Relaxed point defects in ZrMgAl2N4 (R-3m)

Each is one defect in a periodic cell, named by the atoms that it adds and removes. Nearby atoms may have rearranged, and its site needn't be the most stable one. Unless it was free, the lattice is the bulk crystal's, which may come from another functional.

One N vacancy (Al24Mg12N47Zr12), relaxed in r2SCAN:
95
Lattice="9.4851 5.4762 0 0 -10.9524 0 3.1617 -14.6032 -10.3561" pbc="T T T"
Zr 3.167 -20.077 -10.351
Zr 6.323 -20.147 -10.283
Zr 9.479 -20.076 -10.349
Zr 4.684 -17.308 -10.283
Zr 7.959 -17.308 -10.285
Zr 6.322 -14.611 -10.349
N 3.157 -21.908 -9.179
N 4.754 -19.159 -9.185
N 7.891 -19.159 -9.183
N 3.177 -16.435 -9.16
N 6.322 -16.439 -9.179
N 9.468 -16.435 -9.164
N 4.741 -13.684 -9.175
N 7.906 -13.683 -9.18
N 11.06 -13.693 -9.18
N 9.49 -10.954 -9.178
N 6.324 -10.934 -9.165
N 11.071 -8.215 -9.175
Al 4.744 -19.166 -7.394
Al 3.16 -16.426 -7.368
Al 6.316 -16.424 -7.388
Al 9.483 -16.425 -7.374
Al 4.743 -13.688 -7.389
Al 7.907 -13.687 -7.396
Al 11.066 -13.69 -7.396
Al 3.162 -10.959 -7.393
Al 6.326 -10.952 -7.374
Al 9.492 -10.946 -7.392
Al 7.9 -8.209 -7.392
Al 11.065 -8.211 -7.389
N 4.741 -17.342 -6.57
N 3.161 -14.601 -6.564
N 6.324 -14.6 -6.576
N 9.486 -14.601 -6.575
N 4.746 -11.864 -6.572
N 7.908 -11.861 -6.573
N 11.068 -11.864 -6.572
N 3.164 -9.127 -6.579
N 6.323 -9.124 -6.574
N 9.481 -9.12 -6.577
N 7.899 -6.385 -6.571
N 11.063 -6.386 -6.572
Mg 6.327 -12.779 -5.168
Mg 9.493 -12.771 -5.174
Mg 1.585 -10.047 -5.17
Mg 4.738 -10.047 -5.171
Mg 7.916 -10.034 -5.171
Mg 3.162 -7.308 -5.168
Mg 6.315 -7.294 -5.171
Mg 9.481 -7.302 -5.167
Mg 7.892 -4.558 -5.17
Mg 1.607 -15.497 -5.13
Mg 4.715 -15.497 -5.13
Mg 3.161 -12.81 -5.134
N 1.574 -13.689 -3.757
N 4.747 -13.689 -3.757
N 3.161 -10.958 -3.765
N 6.324 -10.953 -3.769
N 9.489 -10.951 -3.765
N 1.581 -8.218 -3.77
N 4.741 -8.217 -3.769
N 7.902 -8.214 -3.769
N 3.161 -5.482 -3.756
N 6.319 -5.475 -3.763
N 9.483 -5.477 -3.769
N 7.905 -2.739 -3.769
Al 3.161 -9.134 -2.951
Al 6.323 -9.128 -2.966
Al 7.899 -6.387 -2.952
Al 9.484 -3.652 -2.966
Al 7.909 -0.911 -2.955
Al 1.577 -11.875 -2.947
Al 4.745 -11.875 -2.948
Al 9.49 -9.121 -2.945
Al 1.59 -6.388 -2.947
Al 4.732 -6.388 -2.947
Al 6.316 -3.645 -2.945
Al 3.161 -3.651 -2.754
N 3.161 -9.137 -1.168
N 6.323 -9.127 -1.182
N 1.605 -6.369 -1.162
N 4.717 -6.367 -1.162
N 7.896 -6.386 -1.169
N 9.484 -3.653 -1.181
N 6.291 -3.641 -1.159
N 1.587 -0.947 -1.161
N 4.734 -0.947 -1.162
N 7.911 -0.911 -1.172
N 9.515 1.835 -1.16
Zr 1.575 -8.231 -0.007
Zr 9.474 -5.464 -0.003
Zr 7.919 -2.736 -0.005
Zr 6.333 0.012 -0.009
Zr 4.748 2.723 -0.006
Zr 7.889 2.741 -0.006
